Relaxed structures from a DFT study of the reaction C (second layer) + Si (top layer) → C (top layer) + Si (second layer) (direct exchange between the top two layers; the two bonded atoms swap places directly, with no adatom or vacancy to help) on H-covered Si(001)-2×1, strained by +1.5% in its plane

They can include metastable forms and reference structures, such as a clean host or a free molecule. Learned potentials proposed many of the starting structures, and made any amorphous part.

A slab (CH48Si111), relaxed in r2SCAN+rVV10 with the first 64 atoms held:
160
Lattice="15.6054 0 0 0 15.6054 0 0 0 22.5" pbc="T T F"
H 1.951 0.807 6
H 5.852 0.807 6
H 9.753 0.807 6
H 13.655 0.807 6
H 1.951 3.094 6
H 5.852 3.094 6
H 9.753 3.094 6
H 13.655 3.094 6
H 1.951 4.708 6
H 5.852 4.708 6
H 9.753 4.708 6
H 13.655 4.708 6
H 1.951 6.996 6
H 5.852 6.996 6
H 9.753 6.996 6
H 13.655 6.996 6
H 1.951 8.61 6
H 5.852 8.61 6
H 9.753 8.61 6
H 13.655 8.61 6
H 1.951 10.897 6
H 5.852 10.897 6
H 9.753 10.897 6
H 13.655 10.897 6
H 1.951 12.511 6
H 5.852 12.511 6
H 9.753 12.511 6
H 13.655 12.511 6
H 1.951 14.798 6
H 5.852 14.798 6
H 9.753 14.798 6
H 13.655 14.798 6
Si 1.951 1.951 6.955
Si 5.852 1.951 6.955
Si 9.753 1.951 6.955
Si 13.655 1.951 6.955
Si 1.951 5.852 6.955
Si 5.852 5.852 6.955
Si 9.753 5.852 6.955
Si 13.655 5.852 6.955
Si 1.951 9.753 6.955
Si 5.852 9.753 6.955
Si 9.753 9.753 6.955
Si 13.655 9.753 6.955
Si 1.951 13.655 6.955
Si 5.852 13.655 6.955
Si 9.753 13.655 6.955
Si 13.655 13.655 6.955
Si 0 1.951 8.3
Si 3.901 1.951 8.3
Si 7.803 1.951 8.3
Si 11.704 1.951 8.3
Si 0 5.852 8.3
Si 3.901 5.852 8.3
Si 7.803 5.852 8.3
Si 11.704 5.852 8.3
Si 0 9.753 8.3
Si 3.901 9.753 8.3
Si 7.803 9.753 8.3
Si 11.704 9.753 8.3
Si 0 13.655 8.3
Si 3.901 13.655 8.3
Si 7.803 13.655 8.3
Si 11.704 13.655 8.3
Si 3.936 0 9.646
Si 7.769 0 9.646
Si 15.568 0 9.645
Si 7.76 3.9 9.637
Si 11.739 3.9 9.641
Si 15.568 3.905 9.65
Si 3.927 7.803 9.631
Si 7.767 7.803 9.631
Si 11.758 7.803 9.62
Si 15.577 7.803 9.641
Si 7.76 11.706 9.637
Si 11.739 11.705 9.641
Si 15.568 11.7 9.65
Si 11.728 0 9.652
Si 3.944 3.909 9.654
Si 3.944 11.697 9.654
Si 9.775 7.803 10.841
Si 1.949 0 10.897
Si 9.743 0 10.916
Si 1.952 3.905 10.9
Si 9.745 3.878 10.874
Si 1.952 7.803 10.897
Si 1.952 11.701 10.9
Si 9.744 11.727 10.874
Si 5.856 0 11.083
Si 13.648 0 11.082
Si 5.869 3.925 11.101
Si 13.646 3.911 11.09
Si 5.839 7.803 11.05
Si 13.66 7.803 11.067
Si 5.869 11.681 11.101
Si 13.646 11.694 11.09
Si 9.767 5.846 12.116
Si 9.767 9.759 12.116
Si 1.949 1.952 12.194
Si 9.742 1.957 12.209
Si 1.955 5.856 12.198
Si 1.956 9.75 12.198
Si 9.742 13.648 12.209
Si 1.949 13.654 12.194
Si 5.856 1.961 12.471
Si 13.646 1.954 12.474
Si 5.892 5.905 12.489
Si 13.637 5.877 12.479
Si 5.892 9.701 12.489
Si 13.637 9.729 12.479
Si 5.856 13.645 12.471
Si 13.646 13.651 12.474
Si 0.118 1.953 13.684
Si 3.782 1.953 13.681
Si 7.915 2.012 13.704
Si 11.573 1.961 13.696
Si 0.117 5.858 13.685
Si 3.796 5.863 13.683
Si 11.531 5.878 13.665
Si 8.021 6.1 13.652
Si 8.021 9.506 13.652
Si 0.117 9.747 13.685
Si 3.796 9.742 13.683
Si 11.531 9.727 13.665
Si 7.915 13.593 13.704
Si 11.573 13.644 13.696
Si 0.118 13.653 13.684
Si 3.782 13.652 13.681
C 8.58 7.803 14.483
Si 10.554 7.803 14.71
Si 0.744 0 14.879
Si 3.16 0 14.877
Si 8.53 0 14.883
Si 10.946 0 14.883
Si 0.747 3.906 14.877
Si 3.164 3.908 14.874
Si 10.944 3.932 14.87
Si 8.536 4.05 14.859
Si 0.743 7.803 14.888
Si 3.155 7.803 14.888
Si 8.536 11.555 14.859
Si 0.747 11.699 14.877
Si 3.164 11.697 14.874
Si 10.944 11.673 14.87
H 8.201 7.803 15.514
H 10.783 7.803 16.185
H 0.233 0 16.283
H 3.673 0 16.28
H 8.034 0 16.292
H 11.453 0 16.287
H 0.239 3.906 16.282
H 3.673 3.904 16.279
H 8.03 4.03 16.266
H 11.463 3.958 16.27
H 0.226 7.803 16.289
H 3.671 7.803 16.29
H 8.03 11.574 16.266
H 11.463 11.648 16.271
H 0.239 11.699 16.282
H 3.673 11.702 16.279

A slab (CH48Si111), relaxed in r2SCAN+rVV10 with the first 64 atoms held:
160
Lattice="15.6054 0 0 0 15.6054 0 0 0 22.5" pbc="T T F"
H 1.951 0.807 6
H 5.852 0.807 6
H 9.753 0.807 6
H 13.655 0.807 6
H 1.951 3.094 6
H 5.852 3.094 6
H 9.753 3.094 6
H 13.655 3.094 6
H 1.951 4.708 6
H 5.852 4.708 6
H 9.753 4.708 6
H 13.655 4.708 6
H 1.951 6.996 6
H 5.852 6.996 6
H 9.753 6.996 6
H 13.655 6.996 6
H 1.951 8.61 6
H 5.852 8.61 6
H 9.753 8.61 6
H 13.655 8.61 6
H 1.951 10.897 6
H 5.852 10.897 6
H 9.753 10.897 6
H 13.655 10.897 6
H 1.951 12.511 6
H 5.852 12.511 6
H 9.753 12.511 6
H 13.655 12.511 6
H 1.951 14.798 6
H 5.852 14.798 6
H 9.753 14.798 6
H 13.655 14.798 6
Si 1.951 1.951 6.955
Si 5.852 1.951 6.955
Si 9.753 1.951 6.955
Si 13.655 1.951 6.955
Si 1.951 5.852 6.955
Si 5.852 5.852 6.955
Si 9.753 5.852 6.955
Si 13.655 5.852 6.955
Si 1.951 9.753 6.955
Si 5.852 9.753 6.955
Si 9.753 9.753 6.955
Si 13.655 9.753 6.955
Si 1.951 13.655 6.955
Si 5.852 13.655 6.955
Si 9.753 13.655 6.955
Si 13.655 13.655 6.955
Si 0 1.951 8.3
Si 3.901 1.951 8.3
Si 7.803 1.951 8.3
Si 11.704 1.951 8.3
Si 0 5.852 8.3
Si 3.901 5.852 8.3
Si 7.803 5.852 8.3
Si 11.704 5.852 8.3
Si 0 9.753 8.3
Si 3.901 9.753 8.3
Si 7.803 9.753 8.3
Si 11.704 9.753 8.3
Si 0 13.655 8.3
Si 3.901 13.655 8.3
Si 7.803 13.655 8.3
Si 11.704 13.655 8.3
Si 11.739 -0.001 9.641
Si 15.568 0.004 9.65
Si 3.927 3.901 9.631
Si 7.767 3.901 9.631
Si 11.759 3.901 9.62
Si 15.578 3.901 9.641
Si 7.76 7.805 9.637
Si 11.74 7.804 9.641
Si 15.569 7.799 9.65
Si 3.936 11.704 9.646
Si 7.769 11.704 9.646
Si 15.568 11.704 9.646
Si 7.76 15.604 9.637
Si 3.944 0.007 9.654
Si 3.944 7.796 9.654
Si 11.729 11.704 9.652
Si 9.775 3.901 10.841
Si 1.952 0.004 10.9
Si 1.953 3.901 10.897
Si 1.952 7.799 10.9
Si 9.745 7.826 10.874
Si 1.949 11.704 10.897
Si 9.743 11.704 10.916
Si 9.744 15.583 10.874
Si 5.868 0.024 11.101
Si 13.646 0.01 11.09
Si 5.839 3.902 11.05
Si 13.66 3.902 11.067
Si 5.869 7.779 11.101
Si 13.646 7.793 11.09
Si 5.856 11.704 11.083
Si 13.649 11.704 11.082
Si 9.767 1.945 12.116
Si 9.768 5.858 12.116
Si 1.956 1.954 12.198
Si 1.956 5.849 12.198
Si 9.742 9.747 12.209
Si 1.949 9.752 12.194
Si 1.949 13.656 12.194
Si 9.742 13.661 12.208
Si 5.892 2.004 12.489
Si 13.637 1.975 12.479
Si 5.892 5.799 12.488
Si 13.637 5.828 12.479
Si 5.856 9.743 12.47
Si 13.646 9.75 12.474
Si 5.856 13.665 12.47
Si 13.646 13.659 12.474
Si 0.117 1.957 13.685
Si 3.796 1.962 13.683
Si 11.531 1.977 13.665
Si 8.021 2.198 13.652
Si 8.021 5.605 13.652
Si 0.117 5.846 13.685
Si 3.797 5.841 13.684
Si 11.532 5.826 13.665
Si 7.915 9.692 13.704
Si 11.573 9.743 13.696
Si 0.118 9.751 13.684
Si 3.782 9.751 13.681
Si 0.118 13.657 13.684
Si 3.782 13.658 13.681
Si 7.915 13.716 13.704
Si 11.573 13.666 13.696
C 8.58 3.902 14.483
Si 10.554 3.902 14.71
Si 0.747 0.005 14.877
Si 3.164 0.007 14.874
Si 10.944 0.031 14.87
Si 8.536 0.15 14.859
Si 0.743 3.901 14.888
Si 3.155 3.901 14.888
Si 8.536 7.654 14.859
Si 0.747 7.798 14.878
Si 3.164 7.796 14.874
Si 10.944 7.771 14.87
Si 0.744 11.704 14.879
Si 3.16 11.704 14.877
Si 8.53 11.704 14.884
Si 10.946 11.704 14.882
H 8.201 3.901 15.514
H 10.784 3.902 16.185
H 0.239 0.005 16.282
H 3.673 0.003 16.279
H 8.03 0.129 16.266
H 11.463 0.057 16.27
H 0.226 3.901 16.289
H 3.671 3.901 16.29
H 8.031 7.673 16.266
H 11.464 7.746 16.27
H 0.239 7.798 16.282
H 3.673 7.801 16.279
H 0.234 11.704 16.283
H 3.673 11.704 16.279
H 8.034 11.704 16.293
H 11.454 11.704 16.287

A slab (CH48Si111), relaxed in r2SCAN+rVV10 with the first 64 atoms held:
160
Lattice="15.6054 0 0 0 15.6054 0 0 0 22.5" pbc="T T F"
H 1.951 0.807 6
H 5.852 0.807 6
H 9.753 0.807 6
H 13.655 0.807 6
H 1.951 3.094 6
H 5.852 3.094 6
H 9.753 3.094 6
H 13.655 3.094 6
H 1.951 4.708 6
H 5.852 4.708 6
H 9.753 4.708 6
H 13.655 4.708 6
H 1.951 6.996 6
H 5.852 6.996 6
H 9.753 6.996 6
H 13.655 6.996 6
H 1.951 8.61 6
H 5.852 8.61 6
H 9.753 8.61 6
H 13.655 8.61 6
H 1.951 10.897 6
H 5.852 10.897 6
H 9.753 10.897 6
H 13.655 10.897 6
H 1.951 12.511 6
H 5.852 12.511 6
H 9.753 12.511 6
H 13.655 12.511 6
H 1.951 14.798 6
H 5.852 14.798 6
H 9.753 14.798 6
H 13.655 14.798 6
Si 1.951 1.951 6.955
Si 5.852 1.951 6.955
Si 9.753 1.951 6.955
Si 13.655 1.951 6.955
Si 1.951 5.852 6.955
Si 5.852 5.852 6.955
Si 9.753 5.852 6.955
Si 13.655 5.852 6.955
Si 1.951 9.753 6.955
Si 5.852 9.753 6.955
Si 9.753 9.753 6.955
Si 13.655 9.753 6.955
Si 1.951 13.655 6.955
Si 5.852 13.655 6.955
Si 9.753 13.655 6.955
Si 13.655 13.655 6.955
Si 0 1.951 8.3
Si 3.901 1.951 8.3
Si 7.803 1.951 8.3
Si 11.704 1.951 8.3
Si 0 5.852 8.3
Si 3.901 5.852 8.3
Si 7.803 5.852 8.3
Si 11.704 5.852 8.3
Si 0 9.753 8.3
Si 3.901 9.753 8.3
Si 7.803 9.753 8.3
Si 11.704 9.753 8.3
Si 0 13.655 8.3
Si 3.901 13.655 8.3
Si 7.803 13.655 8.3
Si 11.704 13.655 8.3
Si 11.731 0 9.648
Si 15.559 0.002 9.649
Si 7.773 3.892 9.621
Si 15.588 3.904 9.646
Si 7.773 7.812 9.621
Si 11.736 7.792 9.65
Si 15.588 7.8 9.646
Si 3.922 11.707 9.636
Si 7.762 11.707 9.636
Si 11.731 11.704 9.648
Si 15.559 11.702 9.649
Si 3.922 15.603 9.636
Si 7.762 15.603 9.636
Si 3.959 3.915 9.653
Si 11.736 3.912 9.65
Si 3.959 7.789 9.653
Si 1.941 0.001 10.896
Si 1.975 3.909 10.901
Si 9.733 3.914 10.888
Si 1.975 7.795 10.902
Si 9.733 7.791 10.888
Si 1.941 11.703 10.896
Si 9.739 11.711 10.895
Si 9.739 15.599 10.895
Si 13.64 0.008 11.095
Si 5.899 3.924 11.085
Si 13.664 3.901 11.069
Si 5.899 7.78 11.085
Si 13.664 7.803 11.069
Si 5.841 11.713 11.055
Si 13.64 11.696 11.095
Si 5.84 15.597 11.055
Si 1.947 1.953 12.19
Si 9.726 1.955 12.167
Si 2.063 5.852 12.211
Si 9.588 5.852 12.212
Si 9.726 9.749 12.167
Si 1.947 9.751 12.19
Si 1.937 13.655 12.192
Si 9.733 13.655 12.204
Si 5.834 1.945 12.419
Si 13.679 5.852 12.444
Si 5.834 9.759 12.42
Si 13.634 1.973 12.489
Si 6.196 5.852 12.518
Si 13.634 9.732 12.489
Si 5.839 13.655 12.454
Si 13.634 13.655 12.483
C 8.024 5.852 13.407
Si 7.876 2.058 13.626
Si 11.553 5.852 13.599
Si 7.876 9.646 13.626
Si 3.787 1.95 13.664
Si 0.122 1.965 13.69
Si 11.527 1.987 13.686
Si 0.178 5.852 13.668
Si 3.97 5.852 13.693
Si 0.122 9.739 13.69
Si 11.527 9.717 13.686
Si 3.787 9.754 13.664
Si 0.11 13.655 13.689
Si 3.773 13.655 13.673
Si 7.897 13.655 13.69
Si 11.553 13.655 13.703
Si 8.401 4.256 14.513
Si 8.401 7.449 14.512
Si 10.806 3.98 14.795
Si 10.806 7.725 14.795
Si 0.745 0.005 14.877
Si 3.161 0.003 14.869
Si 10.916 0.026 14.876
Si 8.502 0.075 14.865
Si 0.8 3.913 14.875
Si 3.222 3.913 14.866
Si 0.799 7.791 14.875
Si 3.222 7.791 14.866
Si 8.502 11.629 14.864
Si 0.745 11.699 14.877
Si 3.161 11.701 14.869
Si 10.916 11.678 14.876
H 7.766 4.457 15.848
H 7.766 7.246 15.848
H 11.154 3.997 16.247
H 11.154 7.707 16.247
H 0.24 0.006 16.283
H 3.679 0.003 16.27
H 11.415 0.036 16.284
H 7.992 0.065 16.268
H 0.301 3.925 16.283
H 3.719 3.865 16.274
H 0.301 7.779 16.283
H 3.719 7.84 16.274
H 7.992 11.639 16.268
H 0.24 11.697 16.283
H 3.679 11.702 16.27
H 11.414 11.668 16.284
